Relaxed structures from a DFT study of interstitial Se inside the layer in free-standing monolayer 1T-PtSe2

They can include metastable forms and reference structures, such as a clean host or a free molecule. Learned potentials proposed many of the starting structures, and made any amorphous part.

A slab (Pt25Se51, charge -1, net moment 1 μB), relaxed in HSE06:
76
Lattice="18.4601 0 0 -9.23 15.9869 0 0 0 19" pbc="T T F"
Se 16.238 1.343 7.984
Se 9.284 13.398 7.985
Se 9.225 15.985 7.963
Se 2.158 1.243 8.053
Se 12.881 1.082 8.246
Se 14.684 4.31 8.196
Se 12.894 7.445 8.24
Se 7.378 10.616 8.244
Se 11.075 10.564 8.196
Se 5.548 1.071 8.295
Se 9.219 1.058 8.31
Se 7.36 4.249 8.313
Se -0.007 4.301 8.257
Se 3.702 4.269 8.294
Se 11.027 4.255 8.27
Se 9.198 7.423 8.269
Se -1.846 7.475 8.271
Se 1.853 7.471 8.3
Se 5.525 7.455 8.309
Se -3.679 10.651 8.271
Se 0.015 10.667 8.288
Se 3.705 10.665 8.295
Se -5.507 13.83 8.258
Se -1.834 13.856 8.301
Se 1.859 13.863 8.296
Se 5.561 13.87 8.254
Pt 14.781 0.033 9.519
Pt 12.896 3.208 9.548
Pt 16.555 3.275 9.506
Pt 9.226 9.566 9.547
Pt 11.115 12.7 9.507
Pt 7.419 12.787 9.518
Pt 11.086 0.001 9.6
Pt 1.814 3.212 9.573
Pt 5.516 3.185 9.616
Pt 9.21 3.188 9.607
Pt -0.007 6.411 9.585
Pt 3.679 6.394 9.614
Pt 7.366 6.383 9.606
Pt 11.057 6.384 9.566
Pt 14.75 6.411 9.552
Pt -1.838 9.596 9.583
Pt 1.857 9.604 9.598
Pt 5.544 9.601 9.599
Pt 12.927 9.569 9.552
Pt -3.681 12.775 9.587
Pt 0.016 12.793 9.599
Pt 3.723 12.807 9.58
Pt -5.539 15.951 9.575
Pt -1.853 15.976 9.616
Se 14.763 2.159 10.824
Se 9.251 11.706 10.823
Pt 0.189 0.107 10.921
Se 3.638 2.1 10.885
Se 7.366 2.119 10.92
Se 11.081 2.135 10.89
Se 1.819 5.321 10.896
Se 5.517 5.32 10.919
Se 9.223 5.325 10.899
Se 12.915 5.334 10.856
Se -1.874 5.358 10.866
Se -3.685 8.531 10.882
Se 0.003 8.542 10.897
Se 3.689 8.538 10.916
Se 7.39 8.529 10.889
Se 11.077 8.519 10.856
Se -5.527 11.685 10.866
Se -1.83 11.718 10.898
Se 1.872 11.738 10.895
Se 5.584 11.763 10.873
Se -3.71 14.901 10.898
Se 0.008 14.912 10.918
Se 3.748 14.94 10.875
Se 7.33 14.891 10.92
Se -0.119 2.449 11.033
Se -7.166 14.658 11.037

A slab (Pt25Se51, charge -1, net moment 1 μB), relaxed in HSE06:
76
Lattice="18.4601 0 0 -9.23 15.9869 0 0 0 19" pbc="T T F"
Se 2.242 1.293 8.046
Se 16.217 1.295 8.047
Se 9.231 13.4 8.048
Se 5.598 1.103 8.23
Se 12.863 1.103 8.231
Se 0 4.293 8.243
Se 3.755 4.296 8.229
Se 14.705 4.296 8.23
Se 7.388 10.588 8.23
Se 11.073 10.588 8.23
Se -5.513 13.84 8.244
Se 5.514 13.841 8.245
Se 0.001 0.001 8.306
Se 9.23 1.079 8.272
Se 7.403 4.274 8.278
Se 11.057 4.274 8.278
Se 9.23 7.439 8.278
Se -1.853 7.467 8.273
Se 1.853 7.467 8.273
Se 5.55 7.454 8.271
Se 12.91 7.454 8.271
Se -3.69 10.649 8.274
Se 3.691 10.65 8.273
Se 0.001 10.659 8.272
Se -1.837 13.858 8.274
Se 1.838 13.858 8.274
Pt 3.753 0.005 9.523
Pt 14.708 0.006 9.524
Pt 1.881 3.247 9.521
Pt 16.579 3.248 9.523
Pt 7.36 12.735 9.523
Pt 11.102 12.734 9.523
Pt 7.394 0 9.578
Pt 11.067 0 9.578
Pt 5.557 3.208 9.565
Pt 9.23 3.2 9.589
Pt 12.903 3.208 9.566
Pt -3.696 6.404 9.577
Pt 0 6.405 9.57
Pt 3.697 6.403 9.576
Pt 7.386 6.393 9.588
Pt 11.074 6.394 9.588
Pt -5.533 9.584 9.577
Pt -1.844 9.593 9.58
Pt 1.845 9.593 9.58
Pt 5.534 9.584 9.577
Pt 9.23 9.57 9.566
Pt -3.683 12.785 9.571
Pt 0.001 12.788 9.581
Pt 3.685 12.785 9.571
Pt 0.001 0.002 10.733
Se 3.697 2.135 10.84
Se 14.763 2.135 10.841
Se 9.23 11.717 10.841
Se 7.383 2.126 10.885
Se 11.077 2.126 10.885
Se -1.843 5.34 10.871
Se 1.844 5.339 10.87
Se 5.533 5.331 10.884
Se 9.23 5.329 10.9
Se 12.927 5.332 10.884
Se -3.68 8.533 10.896
Se 0.001 8.531 10.883
Se 3.681 8.533 10.895
Se 7.38 8.529 10.884
Se 11.081 8.529 10.884
Se -5.528 11.72 10.872
Se -1.842 11.722 10.884
Se 1.843 11.722 10.884
Se 5.529 11.721 10.872
Se -3.685 14.914 10.872
Se 0 14.908 10.897
Se 3.685 14.914 10.873
Se 0 2.404 10.952
Se -7.15 14.786 10.953
Se 7.151 14.786 10.954

A slab (Pt25Se51, charge -1, net moment 1 μB), relaxed in HSE06:
76
Lattice="18.4601 0 0 -9.23 15.9869 0 0 0 19" pbc="T T F"
Se 16.663 2.3 7.488
Se 16.633 0.14 8.217
Se 12.778 1.126 8.522
Se 1.876 1.048 8.595
Se 0.105 4.508 8.604
Se 14.664 4.504 8.592
Se 5.549 1.08 8.718
Se 9.211 1.08 8.716
Se 3.723 4.317 8.721
Se 11.023 4.323 8.704
Se 5.508 13.666 8.719
Se 9.291 13.664 8.714
Se 7.373 4.285 8.756
Se 1.851 7.525 8.843
Se 5.53 7.471 8.82
Se 9.224 7.466 8.805
Se 12.916 7.526 8.838
Se 7.384 10.573 8.807
Se -5.526 13.815 8.797
Se 1.843 13.821 8.785
Se -1.846 13.85 8.81
Se -1.841 7.546 8.861
Se 3.677 10.631 8.858
Se 11.099 10.632 8.864
Se -3.684 10.668 8.881
Se 0.001 10.668 8.881
Pt -1.848 3.412 9.665
Pt 5.549 15.879 9.815
Pt 9.242 15.881 9.844
Pt 1.822 3.213 9.898
Pt 12.925 3.227 9.877
Pt 3.689 0.011 10.004
Pt 11.08 0.023 9.985
Pt 5.529 3.205 10.037
Pt 9.228 3.208 10.028
Pt 7.378 0.02 10.058
Pt 3.688 6.399 10.101
Pt 7.381 6.389 10.098
Pt 11.074 6.404 10.093
Pt -3.702 6.453 10.111
Pt 0.01 6.455 10.123
Pt 5.534 9.575 10.146
Pt 9.241 9.567 10.143
Pt 7.398 12.72 10.057
Pt -7.36 12.767 10.136
Pt -3.685 12.811 10.145
Pt 0.002 12.816 10.137
Pt 3.68 12.775 10.122
Pt -5.529 9.609 10.188
Pt -1.842 9.633 10.201
Pt 1.843 9.612 10.188
Se 14.881 2.117 10.926
Se -0.138 2.117 10.964
Se 11.139 2.155 11.248
Se 3.624 2.145 11.266
Se 7.38 2.147 11.341
Se -1.851 5.284 11.347
Se 1.834 5.271 11.337
Se 12.934 5.278 11.331
Se 7.512 14.853 11.307
Se -7.406 14.986 11.317
Se 3.717 15.005 11.277
Se 5.531 5.307 11.383
Se 9.236 5.31 11.372
Se 7.389 8.501 11.435
Se 5.549 11.73 11.419
Se 9.237 11.715 11.427
Se -3.72 14.974 11.386
Se 0.024 14.982 11.373
Se 3.691 8.509 11.461
Se 11.083 8.515 11.465
Se -3.682 8.553 11.506
Se -0.004 8.56 11.512
Se -5.512 11.754 11.489
Se -1.839 11.783 11.479
Se 1.831 11.763 11.477

A slab (Pt25Se51, charge -2), relaxed in HSE06:
76
Lattice="18.4601 0 0 -9.23 15.9869 0 0 0 19" pbc="T T F"
Se 0.001 0.001 7.975
Se 2.222 1.282 8.022
Se 16.242 1.279 8.023
Se 9.228 13.427 8.023
Se 5.598 1.111 8.24
Se 12.863 1.111 8.24
Se 3.761 4.292 8.24
Se 14.7 4.291 8.239
Se 7.393 10.585 8.24
Se 11.067 10.585 8.239
Se 9.231 1.082 8.297
Se 0.001 4.28 8.26
Se 7.403 4.274 8.307
Se 11.058 4.274 8.307
Se 9.23 7.44 8.306
Se -1.853 7.461 8.287
Se 1.854 7.461 8.287
Se 5.552 7.453 8.297
Se 12.909 7.453 8.296
Se -3.695 10.652 8.286
Se 0 10.658 8.281
Se 3.695 10.652 8.288
Se -5.523 13.848 8.26
Se 5.523 13.847 8.261
Se -1.841 13.862 8.287
Se 1.842 13.861 8.288
Pt 3.721 0 9.532
Pt 14.74 -0.001 9.532
Pt -1.859 3.221 9.531
Pt 1.86 3.223 9.531
Pt -7.37 12.767 9.531
Pt 7.369 12.766 9.532
Pt 7.384 0.001 9.593
Pt 11.077 0 9.594
Pt 5.549 3.204 9.585
Pt 9.231 3.199 9.616
Pt 12.912 3.204 9.585
Pt -3.692 6.394 9.592
Pt 0 6.395 9.582
Pt 3.693 6.395 9.593
Pt 7.386 6.395 9.616
Pt 11.075 6.395 9.615
Pt -5.538 9.593 9.592
Pt -1.846 9.592 9.588
Pt 1.846 9.592 9.589
Pt 5.539 9.593 9.593
Pt 9.23 9.58 9.585
Pt -3.692 12.79 9.582
Pt 0 12.79 9.589
Pt 3.692 12.79 9.584
Se 3.676 2.122 10.842
Se 14.786 2.122 10.842
Se 9.23 11.744 10.842
Se 7.376 2.121 10.906
Se 11.085 2.121 10.906
Se -1.838 5.32 10.879
Se 1.839 5.321 10.88
Se 5.525 5.327 10.906
Se 9.231 5.329 10.926
Se 12.936 5.327 10.906
Se -3.679 8.534 10.908
Se 0 8.531 10.893
Se 3.679 8.534 10.909
Se 7.38 8.54 10.906
Se 11.081 8.54 10.906
Se -5.542 11.735 10.879
Se -1.842 11.721 10.893
Se 1.842 11.721 10.894
Se 5.542 11.734 10.881
Se -3.702 14.919 10.88
Se 0 14.906 10.909
Se 3.703 14.919 10.881
Pt 0 0 11.025
Se 0.001 2.352 11.008
Se -7.193 14.812 11.008
Se 7.194 14.811 11.01

A slab (Pt25Se51, charge +2), relaxed in r2SCAN+rVV10:
76
Lattice="18.4222 0 0 -9.2111 15.9541 0 0 0 19" pbc="T T F"
Se 16.2 1.405 7.895
Se 9.316 13.328 7.894
Se 2 1.155 8.013
Se 14.669 4.303 8.127
Se 11.061 10.552 8.127
Se 9.198 1.03 8.243
Se 12.879 1.069 8.182
Se 7.316 4.224 8.226
Se 11.005 4.238 8.174
Se -0.016 4.301 8.205
Se 9.172 7.412 8.174
Se 12.882 7.438 8.165
Se -1.825 7.472 8.23
Se 5.491 7.45 8.243
Se -3.653 10.637 8.23
Se 7.365 10.619 8.181
Se 3.7 10.657 8.238
Se -5.493 13.789 8.204
Se 1.868 13.83 8.238
Se 5.581 13.858 8.161
Se 5.488 1.035 8.254
Se 3.64 4.234 8.255
Se 1.839 7.465 8.254
Se 0.024 10.65 8.262
Se -1.826 13.815 8.254
Se 9.158 15.924 8.503
Pt 14.79 0.062 9.466
Pt 9.183 3.177 9.535
Pt 12.862 3.209 9.487
Pt 16.502 3.285 9.478
Pt 7.343 6.365 9.535
Pt 11.029 6.368 9.492
Pt 14.721 6.405 9.516
Pt 9.21 9.535 9.487
Pt 12.908 9.547 9.516
Pt 11.096 12.649 9.477
Pt 3.74 12.795 9.537
Pt 7.45 12.778 9.466
Pt 11.076 0.005 9.558
Pt 1.785 3.187 9.563
Pt 5.49 3.17 9.574
Pt -0.005 6.405 9.573
Pt 3.667 6.378 9.58
Pt -1.826 9.582 9.573
Pt 1.866 9.592 9.578
Pt 5.542 9.589 9.558
Pt -3.666 12.747 9.573
Pt 0.029 12.774 9.578
Pt -5.559 15.906 9.561
Pt -1.854 15.941 9.58
Pt 0.237 0.138 10.827
Se 14.712 2.173 10.827
Se 9.197 5.31 10.841
Se 12.871 5.323 10.82
Se 11.045 8.485 10.82
Se 9.239 11.654 10.826
Se 5.612 11.763 10.848
Se 3.782 14.933 10.848
Se 3.629 2.095 10.896
Se 7.349 2.127 10.891
Se 11.052 2.149 10.855
Se 1.818 5.283 10.888
Se 5.517 5.301 10.891
Se -1.882 5.352 10.868
Se -3.693 8.504 10.863
Se 0.017 8.524 10.907
Se 3.711 8.511 10.891
Se 7.387 8.497 10.855
Se -5.517 11.648 10.867
Se -1.821 11.707 10.906
Se 1.905 11.736 10.887
Se -3.727 14.887 10.888
Se 0.016 14.913 10.891
Se 7.33 14.868 10.896
Se -0.173 2.471 11.106
Se -7.158 14.571 11.104

A slab (Pt25Se51, charge +2), relaxed in rev-vdW-DF2:
76
Lattice="18.5935 0 0 -9.2967 16.1024 0 0 0 19" pbc="T T F"
Se 16.342 1.409 7.893
Se 9.391 13.449 7.893
Se 2.042 1.179 8.008
Se 14.805 4.339 8.127
Se 11.16 10.652 8.127
Se 12.999 1.079 8.188
Se -0.014 4.338 8.204
Se 7.389 4.266 8.232
Se 11.109 4.277 8.179
Se -1.842 7.54 8.234
Se 9.259 7.482 8.179
Se 13.003 7.508 8.168
Se -3.688 10.737 8.233
Se 7.434 10.718 8.188
Se -5.546 13.92 8.203
Se 5.627 13.984 8.172
Se 5.546 1.049 8.257
Se 9.286 1.04 8.252
Se 3.681 4.278 8.257
Se 1.858 7.533 8.262
Se 5.543 7.522 8.252
Se 0.024 10.749 8.272
Se 3.734 10.757 8.251
Se -1.843 13.945 8.262
Se 1.886 13.958 8.251
Se 9.245 16.073 8.489
Pt 14.927 0.06 9.477
Pt 9.271 3.207 9.544
Pt 12.984 3.238 9.494
Pt 16.657 3.308 9.477
Pt 7.412 6.426 9.544
Pt 11.134 6.428 9.498
Pt 14.86 6.462 9.52
Pt 9.296 9.626 9.493
Pt 13.027 9.638 9.52
Pt 11.194 12.772 9.476
Pt 7.515 12.897 9.477
Pt 11.18 0.004 9.571
Pt 1.806 3.214 9.562
Pt 5.545 3.201 9.58
Pt 3.701 6.437 9.59
Pt -0.005 6.461 9.578
Pt -1.844 9.67 9.58
Pt 1.883 9.679 9.59
Pt 5.594 9.68 9.571
Pt -3.704 12.868 9.578
Pt 0.027 12.893 9.59
Pt 3.774 12.914 9.553
Pt -5.61 16.059 9.56
Pt -1.872 16.09 9.59
Pt 0.235 0.137 10.84
Se 14.852 2.193 10.836
Se 9.285 5.361 10.849
Se 12.993 5.373 10.827
Se 11.149 8.566 10.826
Se 9.326 11.766 10.835
Se 3.666 2.116 10.898
Se 7.419 2.148 10.902
Se 11.157 2.17 10.866
Se 1.833 5.329 10.897
Se -1.897 5.394 10.873
Se 5.57 5.351 10.902
Se -3.729 8.582 10.868
Se 0.015 8.599 10.916
Se 3.746 8.589 10.903
Se 7.458 8.578 10.866
Se -5.573 11.763 10.872
Se -1.843 11.816 10.915
Se 1.918 11.842 10.903
Se 5.663 11.872 10.866
Se -3.765 15.025 10.896
Se 7.39 15.002 10.909
Se 0.015 15.052 10.903
Se 3.816 15.07 10.866
Se -0.171 2.491 11.107
Se -7.225 14.711 11.105

A slab (Pt25Se51, charge +1, net moment 1 μB), relaxed in rev-vdW-DF2:
76
Lattice="18.5935 0 0 -9.2967 16.1024 0 0 0 19" pbc="T T F"
Se 16.374 1.347 7.929
Se 9.354 13.507 7.93
Se 2.125 1.226 7.989
Se 14.821 4.325 8.129
Se 11.156 10.674 8.13
Se 5.577 1.073 8.195
Se 9.29 1.057 8.206
Se 12.995 1.087 8.161
Se -0.011 4.326 8.18
Se 3.717 4.293 8.196
Se 7.415 4.281 8.194
Se 11.126 4.287 8.164
Se -1.85 7.531 8.203
Se 1.857 7.527 8.219
Se 5.56 7.517 8.206
Se 9.276 7.492 8.165
Se 13.006 7.509 8.159
Se -3.7 10.735 8.204
Se 0.013 10.743 8.226
Se 3.725 10.746 8.212
Se 7.439 10.711 8.161
Se -5.555 13.929 8.181
Se -1.85 13.947 8.219
Se 1.872 13.955 8.212
Se 5.601 13.969 8.164
Se 18.59 -0.002 8.617
Pt 11.167 0.002 9.531
Pt 14.884 0.037 9.471
Pt 1.843 3.234 9.512
Pt 5.566 3.214 9.531
Pt 9.282 3.214 9.515
Pt 12.991 3.234 9.485
Pt 16.677 3.284 9.474
Pt 3.71 6.441 9.542
Pt 7.424 6.432 9.515
Pt 11.143 6.433 9.489
Pt -0.004 6.456 9.539
Pt 14.864 6.456 9.503
Pt 9.296 9.635 9.485
Pt 13.023 9.645 9.504
Pt -1.851 9.666 9.542
Pt 1.872 9.672 9.547
Pt 5.585 9.67 9.532
Pt 11.183 12.8 9.476
Pt -3.708 12.871 9.54
Pt 0.015 12.888 9.547
Pt 3.747 12.898 9.525
Pt 7.475 12.872 9.472
Pt -5.574 16.081 9.513
Pt -1.863 16.094 9.542
Se 11.155 2.16 10.838
Se 14.853 2.177 10.821
Se -1.884 5.386 10.847
Se 9.29 5.364 10.83
Se 13.001 5.372 10.817
Se -3.725 8.584 10.846
Se 7.448 8.581 10.839
Se 11.153 8.573 10.818
Se -5.574 11.777 10.848
Se 5.626 11.843 10.84
Se 9.312 11.775 10.822
Se 3.772 15.054 10.839
Pt 0.173 0.097 10.948
Se 3.693 2.132 10.852
Se 7.428 2.148 10.858
Se 1.846 5.346 10.856
Se 5.574 5.359 10.858
Se 0.008 8.594 10.874
Se 3.734 8.589 10.864
Se -1.849 11.812 10.874
Se 1.892 11.827 10.866
Se 7.298 14.949 10.946
Se -3.743 15.028 10.857
Se 0.008 15.042 10.864
Se -0.094 2.493 11.066
Se -7.181 14.773 11.071

A slab (Pt25Se51), relaxed in rev-vdW-DF2:
76
Lattice="18.5935 0 0 -9.2967 16.1024 0 0 0 19" pbc="T T F"
Se 2.233 1.291 7.976
Se 16.36 1.291 7.978
Se 9.296 13.521 7.976
Se 5.614 1.101 8.167
Se 9.297 1.076 8.201
Se 12.98 1.101 8.169
Se -0.001 4.307 8.189
Se 3.76 4.311 8.168
Se 7.449 4.3 8.196
Se 11.145 4.3 8.197
Se 14.834 4.311 8.169
Se -1.859 7.518 8.216
Se 1.858 7.519 8.216
Se 5.58 7.513 8.201
Se 9.297 7.502 8.197
Se 13.013 7.513 8.201
Se -3.715 10.732 8.215
Se 0 10.735 8.222
Se 3.715 10.733 8.216
Se 7.443 10.69 8.169
Se 11.15 10.69 8.168
Se -5.568 13.949 8.186
Se 5.567 13.949 8.189
Se -1.855 13.953 8.214
Se 1.856 13.953 8.216
Se 0.001 -0.002 8.666
Pt 3.758 0.014 9.492
Pt 7.442 -0.001 9.535
Pt 11.152 -0.001 9.536
Pt 14.835 0.014 9.495
Pt 1.891 3.249 9.495
Pt 5.594 3.23 9.517
Pt 9.297 3.222 9.529
Pt 13 3.23 9.518
Pt 16.703 3.248 9.496
Pt -3.72 6.445 9.536
Pt 0 6.443 9.539
Pt 3.72 6.445 9.535
Pt 7.439 6.44 9.529
Pt 11.155 6.44 9.529
Pt 9.297 9.643 9.518
Pt -5.575 9.658 9.535
Pt -1.859 9.662 9.546
Pt 1.859 9.662 9.546
Pt 5.575 9.658 9.536
Pt 7.429 12.84 9.495
Pt 11.164 12.841 9.493
Pt -3.717 12.881 9.536
Pt 0 12.882 9.546
Pt 3.717 12.881 9.538
Se 3.731 2.153 10.839
Se 14.863 2.154 10.841
Se 9.297 11.795 10.84
Se 7.438 2.149 10.855
Se 11.155 2.149 10.856
Se -1.86 5.36 10.859
Se 1.861 5.36 10.858
Se 5.58 5.367 10.855
Se 9.297 5.368 10.858
Se 13.013 5.367 10.856
Se -3.719 8.588 10.87
Se 0 8.585 10.872
Se 3.72 8.587 10.869
Se 7.438 8.586 10.855
Se 11.155 8.586 10.856
Se -5.584 11.812 10.856
Se -1.863 11.811 10.871
Se 1.862 11.811 10.872
Se 5.584 11.811 10.858
Se -3.725 15.033 10.855
Se 0 15.03 10.869
Se 3.725 15.033 10.858
Pt -0.003 0.004 10.966
Se 0 2.439 11.024
Se -7.188 14.885 11.017
Se 7.185 14.884 11.023

A slab (Pt25Se51, charge -1, net moment 1 μB), relaxed in r2SCAN+rVV10:
76
Lattice="18.4222 0 0 -9.2111 15.9541 0 0 0 19" pbc="T T F"
Se 2.258 1.304 8.024
Se 16.163 1.306 8.025
Se 9.212 13.347 8.024
Se 5.589 1.104 8.212
Se 12.834 1.104 8.213
Se 0 4.279 8.223
Se 3.75 4.288 8.212
Se 14.673 4.289 8.214
Se 7.373 10.562 8.212
Se 11.051 10.562 8.213
Se -5.505 13.814 8.222
Se 5.506 13.815 8.222
Se 0.001 0 8.306
Se 9.212 1.077 8.255
Se 7.389 4.266 8.259
Se 11.034 4.266 8.26
Se 5.538 7.439 8.254
Se 9.212 7.423 8.26
Se 12.885 7.439 8.255
Se -1.85 7.451 8.256
Se 1.85 7.451 8.255
Se -3.683 10.626 8.255
Se 0 10.636 8.252
Se 3.684 10.627 8.255
Se -1.833 13.831 8.255
Se 1.834 13.832 8.255
Pt 3.745 0.008 9.524
Pt 14.678 0.009 9.525
Pt 1.879 3.239 9.524
Pt 16.543 3.239 9.526
Pt 7.347 12.707 9.524
Pt 11.077 12.707 9.524
Pt 7.379 0 9.583
Pt 11.044 0 9.584
Pt 5.548 3.203 9.57
Pt 9.211 3.194 9.593
Pt 12.875 3.203 9.572
Pt -3.689 6.391 9.584
Pt 0 6.39 9.573
Pt 3.689 6.391 9.583
Pt 7.371 6.38 9.592
Pt 11.051 6.38 9.593
Pt 9.211 9.548 9.57
Pt -5.521 9.564 9.584
Pt -1.841 9.573 9.583
Pt 1.842 9.573 9.582
Pt 5.521 9.565 9.583
Pt -3.677 12.759 9.572
Pt 0 12.762 9.582
Pt 3.678 12.759 9.572
Pt 0.001 0.002 10.726
Se 3.692 2.131 10.868
Se 7.369 2.122 10.912
Se 11.053 2.122 10.912
Se 14.731 2.132 10.87
Se -1.839 5.329 10.899
Se 1.84 5.328 10.897
Se 5.522 5.321 10.911
Se 9.211 5.318 10.926
Se 12.9 5.321 10.913
Se -3.671 8.517 10.925
Se 0.001 8.512 10.907
Se 3.672 8.516 10.924
Se 7.364 8.512 10.911
Se 11.058 8.512 10.912
Se -5.516 11.697 10.897
Se -1.839 11.699 10.907
Se 1.84 11.698 10.907
Se 5.517 11.697 10.897
Se 9.211 11.691 10.869
Se -3.677 14.883 10.897
Se 0 14.876 10.925
Se 3.678 14.883 10.898
Se 0 2.386 10.976
Se -7.145 14.762 10.974
Se 7.146 14.762 10.974

A slab (Pt25Se51, charge -1, net moment 1 μB), relaxed in rev-vdW-DF2:
76
Lattice="18.5935 0 0 -9.2967 16.1024 0 0 0 19" pbc="T T F"
Se 2.283 1.318 8.012
Se 16.309 1.32 8.012
Se 9.298 13.465 8.012
Se 5.636 1.114 8.21
Se 12.958 1.114 8.212
Se 0 4.317 8.222
Se 3.782 4.324 8.21
Se 14.811 4.324 8.212
Se 7.444 10.665 8.21
Se 11.15 10.665 8.211
Se -5.558 13.944 8.221
Se 5.559 13.945 8.221
Se 0 0 8.329
Se 9.297 1.085 8.255
Se 7.457 4.305 8.258
Se 11.137 4.305 8.259
Se -1.867 7.52 8.259
Se 1.866 7.52 8.258
Se 5.588 7.509 8.255
Se 9.297 7.492 8.259
Se 13.005 7.509 8.256
Se -3.718 10.726 8.258
Se 0 10.735 8.257
Se 3.718 10.726 8.258
Se -1.851 13.959 8.258
Se 1.852 13.959 8.258
Pt 3.776 0.009 9.523
Pt 14.817 0.009 9.525
Pt 1.896 3.266 9.524
Pt 16.697 3.266 9.525
Pt 7.417 12.827 9.524
Pt 11.177 12.827 9.524
Pt 7.446 -0.001 9.585
Pt 11.148 -0.001 9.586
Pt 5.598 3.232 9.571
Pt 9.297 3.223 9.593
Pt 12.996 3.232 9.572
Pt -3.722 6.449 9.587
Pt 0 6.447 9.576
Pt 3.722 6.448 9.585
Pt 7.439 6.44 9.593
Pt 11.154 6.44 9.594
Pt 9.297 9.639 9.571
Pt -5.573 9.655 9.586
Pt -1.859 9.662 9.587
Pt 1.859 9.662 9.587
Pt 5.573 9.655 9.585
Pt -3.713 12.879 9.575
Pt 0 12.881 9.587
Pt 3.713 12.879 9.575
Pt 0.001 0.001 10.748
Se 7.437 2.142 10.913
Se 11.157 2.142 10.914
Se 3.726 2.151 10.872
Se 14.868 2.151 10.874
Se -1.855 5.374 10.903
Se 1.856 5.374 10.902
Se 5.573 5.369 10.913
Se 9.296 5.368 10.927
Se 13.02 5.369 10.914
Se -3.707 8.595 10.929
Se 0 8.59 10.913
Se 3.708 8.594 10.927
Se 7.433 8.591 10.913
Se 11.16 8.591 10.914
Se -5.57 11.809 10.902
Se -1.857 11.808 10.912
Se 1.858 11.808 10.912
Se 5.571 11.809 10.901
Se 9.297 11.8 10.873
Se -3.716 15.023 10.901
Se 0 15.016 10.928
Se 3.716 15.022 10.902
Se 0 2.408 10.988
Se -7.211 14.899 10.986
Se 7.212 14.899 10.986

A slab (Pt25Se51, charge -2), relaxed in rev-vdW-DF2:
76
Lattice="18.5935 0 0 -9.2967 16.1024 0 0 0 19" pbc="T T F"
Se 2.271 1.311 8.006
Se 16.32 1.313 8.005
Se 9.298 13.478 8.006
Se -0.001 0 8.176
Se 5.636 1.117 8.203
Se 12.957 1.118 8.203
Se 0 4.303 8.211
Se 3.786 4.321 8.202
Se 14.807 4.323 8.203
Se -1.868 7.516 8.248
Se 1.868 7.516 8.247
Se -3.722 10.727 8.249
Se 0 10.735 8.24
Se 3.722 10.727 8.247
Se 7.448 10.663 8.202
Se 11.147 10.663 8.204
Se -5.57 13.951 8.213
Se -1.854 13.962 8.248
Se 1.854 13.962 8.247
Se 5.57 13.951 8.21
Se 9.296 1.09 8.251
Se 7.461 4.307 8.256
Se 11.133 4.308 8.257
Se 5.592 7.506 8.25
Se 9.297 7.488 8.256
Se 13.001 7.507 8.252
Pt 3.773 0.005 9.521
Pt 14.82 0.005 9.52
Pt 1.891 3.265 9.52
Pt 16.702 3.265 9.52
Pt 7.415 12.832 9.519
Pt 11.179 12.833 9.522
Pt 7.443 -0.001 9.578
Pt 11.15 0 9.578
Pt 5.591 3.228 9.568
Pt 9.297 3.223 9.593
Pt 13.002 3.228 9.569
Pt -3.722 6.447 9.578
Pt 0 6.44 9.565
Pt 3.721 6.446 9.577
Pt 7.439 6.44 9.593
Pt 11.154 6.44 9.594
Pt 9.297 9.647 9.568
Pt -5.575 9.657 9.579
Pt -1.859 9.662 9.572
Pt 1.859 9.661 9.571
Pt 5.575 9.657 9.577
Pt -3.719 12.882 9.566
Pt 0 12.882 9.571
Pt 3.719 12.882 9.564
Pt -0.001 0 10.722
Se 3.715 2.145 10.872
Se 7.433 2.139 10.909
Se 11.16 2.139 10.909
Se 14.879 2.145 10.872
Se -1.853 5.374 10.894
Se 1.853 5.373 10.893
Se 5.569 5.368 10.909
Se 9.296 5.368 10.927
Se 13.024 5.368 10.91
Se -3.703 8.597 10.921
Se 0 8.598 10.899
Se 3.703 8.597 10.919
Se 7.433 8.596 10.909
Se 11.16 8.596 10.91
Se -5.57 11.811 10.896
Se -1.851 11.804 10.9
Se 1.851 11.803 10.899
Se 5.57 11.811 10.893
Se 9.296 11.813 10.872
Se -3.717 15.021 10.895
Se 0 15.011 10.92
Se 3.716 15.02 10.894
Se 0.001 2.385 10.993
Se -7.233 14.911 10.995
Se 7.231 14.909 10.993
